Relaxed structures: I-42d MgGeAs2(110) on Fm-3m CaO(100)

2 cells of MgGeAs2(110) on 8 of CaO(100), with [1-1-1] along [011]; the film is strained by +1.5% and −2.7% in the plane and +0.8% along its normal. The learned potential PET-MAD placed the film on the substrate, for up to three pairs of terminations. DFT then relaxed up to 6 Å on each side of the interface, with the rest of the substrate held and the rest of the film rigid, and the same atoms of each slab alone.

The interface (44 As, 64 Ca, 22 Ge, 22 Mg and 64 O atoms), relaxed in r2SCAN+rVV10:
216
Lattice="-6.7783 0 0 -3.3892 -13.5567 0 0 0 56" pbc="T T F"
Ca -8.472 -11.865 7.43
Ca -5.083 -11.865 7.43
Ca -8.472 -8.476 7.43
Ca -5.083 -8.476 7.43
Ca -5.083 -5.087 7.43
Ca -1.694 -5.087 7.43
Ca -5.083 -1.698 7.43
Ca -1.694 -1.698 7.43
O -6.779 -10.171 7.461
O -3.39 -10.171 7.461
O -6.779 -6.781 7.461
O -3.39 -6.781 7.461
O -6.779 -3.392 7.461
O -3.39 -3.392 7.461
O -3.39 -0.003 7.461
O -0.001 -0.003 7.461
O -8.474 -11.862 9.806
O -5.085 -11.862 9.806
Ca -6.778 -10.169 9.796
Ca -3.389 -10.169 9.796
O -8.474 -8.473 9.806
O -5.085 -8.473 9.806
Ca -6.778 -6.779 9.796
Ca -3.389 -6.779 9.796
O -5.085 -5.084 9.806
O -1.695 -5.084 9.806
Ca -6.778 -3.39 9.796
Ca -3.389 -3.39 9.796
O -5.085 -1.695 9.806
O -1.695 -1.695 9.806
Ca -6.778 -0.001 9.796
Ca -3.389 -0.001 9.796
Ca -8.473 -11.862 12.188
Ca -5.084 -11.862 12.188
O -6.778 -10.167 12.188
O -3.389 -10.167 12.188
Ca -8.473 -8.473 12.188
Ca -5.084 -8.473 12.188
O -6.778 -6.778 12.188
O -3.389 -6.778 12.188
Ca -5.084 -5.084 12.188
Ca -1.695 -5.084 12.188
O -6.778 -3.389 12.188
O -3.389 -3.389 12.188
Ca -5.084 -1.695 12.188
Ca -1.695 -1.695 12.188
O -3.389 0 12.188
O 0 0 12.188
O -8.473 -11.862 14.584
O -5.084 -11.862 14.584
Ca -6.778 -10.167 14.584
Ca -3.389 -10.167 14.584
O -8.473 -8.473 14.584
O -5.084 -8.473 14.584
Ca -6.778 -6.778 14.584
Ca -3.389 -6.778 14.584
O -5.084 -5.084 14.584
O -1.695 -5.084 14.584
Ca -6.778 -3.389 14.584
Ca -3.389 -3.389 14.584
O -5.084 -1.695 14.584
O -1.695 -1.695 14.584
Ca -3.389 0 14.584
Ca 0 0 14.584
Ca -8.473 -11.862 16.981
Ca -5.084 -11.862 16.981
O -6.778 -10.167 16.981
O -3.389 -10.167 16.981
Ca -8.473 -8.473 16.981
Ca -5.084 -8.473 16.981
O -6.778 -6.778 16.981
O -3.389 -6.778 16.981
Ca -5.084 -5.084 16.981
Ca -1.695 -5.084 16.981
O -6.778 -3.389 16.981
O -3.389 -3.389 16.981
Ca -5.084 -1.695 16.981
Ca -1.695 -1.695 16.981
O -3.389 0 16.981
O 0 0 16.981
O -8.473 -11.862 19.377
O -5.084 -11.862 19.377
Ca -6.778 -10.167 19.377
Ca -3.389 -10.167 19.377
O -8.473 -8.473 19.377
O -5.084 -8.473 19.377
Ca -6.778 -6.778 19.377
Ca -3.389 -6.778 19.377
O -5.084 -5.084 19.377
O -1.695 -5.084 19.377
Ca -6.778 -3.389 19.377
Ca -3.389 -3.389 19.377
O -5.084 -1.695 19.377
O -1.695 -1.695 19.377
Ca -3.389 0 19.377
Ca 0 0 19.377
Ca -5.106 -8.468 21.739
Ca -1.704 -5.081 21.748
Ca -1.691 -1.682 21.731
Ca -8.463 -11.872 21.766
Ca -5.085 -11.867 21.755
O -6.771 -10.15 21.764
O -3.413 -10.138 21.786
Ca -8.486 -8.461 21.768
O -6.757 -6.79 21.794
O -3.439 -6.808 21.776
Ca -5.081 -5.088 21.777
O -6.801 -3.367 21.774
O -3.352 -3.358 21.786
Ca -5.055 -1.688 21.773
O -6.782 -0.024 21.774
O -3.36 -0.016 21.788
O -5.021 -11.851 23.971
O -8.499 -8.495 24.022
O -1.753 -5.08 23.968
O -5.059 -1.731 24.017
O -8.49 -11.852 24.072
Ca -6.85 -10.19 24.133
O -5.065 -5.083 24.07
Ca -6.708 -3.425 24.132
Ca -10.099 -13.51 24.153
Ca -3.371 -10.197 24.173
Ca -3.386 -6.755 24.188
Ca -6.887 -6.702 24.243
Ca -3.401 -3.421 24.219
Ca -6.769 -13.507 24.334
O -5.224 -8.47 24.646
O -1.587 -1.622 24.71
As -5.811 -11.41 26.73
Mg -5.35 -8.692 26.65
Mg -1.157 -1.721 26.673
As -7.545 -4.352 26.878
As -5.068 -0.738 27.024
As -3.034 -7.474 27.147
Ge -7.864 -12.011 27.572
Ge -2.8 -5.127 27.578
As -9.428 -10.85 28.918
As -4.375 -4.074 28.984
As -6.678 -7.861 29.058
Ge -4.184 -1.632 29.114
As -1.857 -0.954 29.146
Mg -5.033 -11.909 29.159
Ge -2.237 -8.462 29.181
Mg -6.698 -5.244 29.173
As -3.431 -7.67 31.144
As -5.26 -0.899 31.146
Mg -8.392 -11.845 31.181
Ge -5.723 -8.46 31.212
Mg -3.296 -5.066 31.205
Ge -0.755 -1.704 31.19
As -7.643 -4.145 31.334
As -5.949 -10.887 31.354
As -6.791 -7.532 33.227
As -1.707 -0.754 33.227
Ge -4.952 -11.874 33.331
Mg -2.422 -8.497 33.342
Ge -6.646 -5.096 33.331
Mg -4.116 -1.718 33.342
As -9.443 -11.102 33.443
As -4.36 -4.324 33.443
As -6.056 -11.105 35.348
As -7.75 -4.326 35.348
Mg -5.812 -8.496 35.448
Mg -0.729 -1.718 35.448
Ge -8.342 -11.877 35.46
Ge -3.258 -5.099 35.46
As -3.404 -7.535 35.564
As -5.099 -0.757 35.564
As -9.333 -10.921 37.464
As -4.249 -4.143 37.464
Mg -4.963 -11.886 37.58
Ge -2.41 -8.485 37.568
Mg -6.658 -5.107 37.58
Ge -4.104 -1.707 37.568
As -6.902 -7.713 37.681
As -1.818 -0.935 37.681
As -3.514 -7.715 39.585
As -5.209 -0.937 39.585
Mg -8.354 -11.886 39.686
Ge -5.8 -8.488 39.697
Mg -3.271 -5.107 39.686
Ge -0.716 -1.71 39.697
As -5.946 -10.924 39.801
As -7.641 -4.146 39.801
As -6.791 -7.532 41.702
As -1.707 -0.754 41.702
Ge -4.952 -11.874 41.806
Mg -2.422 -8.497 41.818
Ge -6.646 -5.096 41.806
Mg -4.116 -1.718 41.818
As -9.443 -11.102 41.919
As -4.36 -4.324 41.919
Ge -8.341 -11.898 43.92
As -6.047 -11.126 43.854
Mg -5.813 -8.497 43.916
Ge -3.257 -5.119 43.92
As -7.742 -4.348 43.854
Mg -0.729 -1.719 43.916
As -3.388 -7.555 44.047
As -5.082 -0.777 44.047
As -9.352 -10.936 45.897
As -4.268 -4.158 45.897
Ge -2.381 -8.501 46.072
Ge -4.075 -1.723 46.072
Mg -4.988 -11.854 46.176
As -6.873 -7.699 46.193
Mg -6.682 -5.076 46.176
As -1.789 -0.921 46.193
Ge -5.529 -8.946 47.73
Ge -7.223 -2.167 47.73
Mg -8.058 -12.102 47.804
Mg -2.974 -5.324 47.804
As -3.38 -7.956 48.221
As -5.074 -1.177 48.221
As -5.796 -11.069 48.581
As -7.49 -4.29 48.581

The strained slab of I-42d MgGeAs2(110) alone (44 As, 22 Ge and 22 Mg atoms), relaxed in r2SCAN+rVV10:
88
Lattice="-6.7783 0 0 -3.3892 -13.5567 0 0 0 35.84" pbc="T T F"
As -5.888 -11.222 6.903
As -7.583 -4.444 6.903
As -3.135 -7.588 7.285
As -4.83 -0.81 7.285
Mg -5.521 -8.739 7.668
Mg -7.216 -1.96 7.668
Ge -7.869 -11.997 7.766
Ge -2.786 -5.218 7.766
Mg -5.04 -11.869 9.345
As -9.368 -10.93 9.3
Mg -6.734 -5.091 9.345
As -4.285 -4.152 9.3
Ge -2.389 -8.483 9.417
Ge -4.083 -1.705 9.417
As -6.884 -7.697 9.596
As -1.8 -0.918 9.596
As -3.488 -7.712 11.453
As -5.182 -0.934 11.454
Mg -8.366 -11.876 11.563
Ge -5.778 -8.471 11.6
Mg -3.283 -5.098 11.563
Ge -0.694 -1.693 11.6
As -5.929 -10.908 11.652
As -7.623 -4.13 11.652
As -6.791 -7.513 13.579
As -1.708 -0.735 13.579
Ge -4.952 -11.856 13.683
Mg -2.422 -8.478 13.695
Ge -6.647 -5.077 13.683
Mg -4.116 -1.699 13.695
As -9.444 -11.084 13.796
As -4.36 -4.305 13.796
As -6.056 -11.086 15.7
As -7.751 -4.308 15.7
Ge -8.342 -11.858 15.812
Mg -5.813 -8.477 15.801
Ge -3.258 -5.08 15.812
Mg -0.729 -1.699 15.801
As -3.405 -7.516 15.916
As -5.099 -0.738 15.916
As -9.333 -10.903 17.817
As -4.249 -4.124 17.817
Mg -4.964 -11.867 17.933
Ge -2.41 -8.466 17.921
Mg -6.658 -5.089 17.933
Ge -4.105 -1.688 17.921
As -6.902 -7.694 18.033
As -1.818 -0.916 18.033
As -3.514 -7.697 19.938
As -5.209 -0.918 19.938
Mg -8.355 -11.867 20.038
Ge -5.8 -8.469 20.05
Mg -3.271 -5.088 20.038
Ge -0.716 -1.691 20.05
As -5.947 -10.906 20.154
As -7.641 -4.127 20.154
As -6.791 -7.513 22.055
As -1.708 -0.735 22.055
Ge -4.952 -11.856 22.159
Mg -2.422 -8.478 22.17
Ge -6.647 -5.077 22.159
Mg -4.116 -1.699 22.17
As -9.444 -11.084 22.271
As -4.36 -4.305 22.271
As -6.048 -11.107 24.206
As -7.742 -4.329 24.206
Ge -8.341 -11.879 24.273
Mg -5.813 -8.478 24.269
Ge -3.258 -5.1 24.273
Mg -0.729 -1.7 24.269
As -3.388 -7.537 24.4
As -5.082 -0.758 24.4
As -9.352 -10.917 26.249
As -4.268 -4.139 26.249
Ge -2.381 -8.483 26.425
Ge -4.075 -1.704 26.425
Mg -4.988 -11.835 26.529
As -6.873 -7.68 26.545
Mg -6.682 -5.057 26.529
As -1.79 -0.902 26.545
Ge -5.529 -8.927 28.082
Ge -7.223 -2.149 28.082
Mg -8.058 -12.084 28.157
Mg -2.974 -5.305 28.157
As -3.38 -7.937 28.574
As -5.074 -1.159 28.574
As -5.796 -11.05 28.934
As -7.491 -4.272 28.934
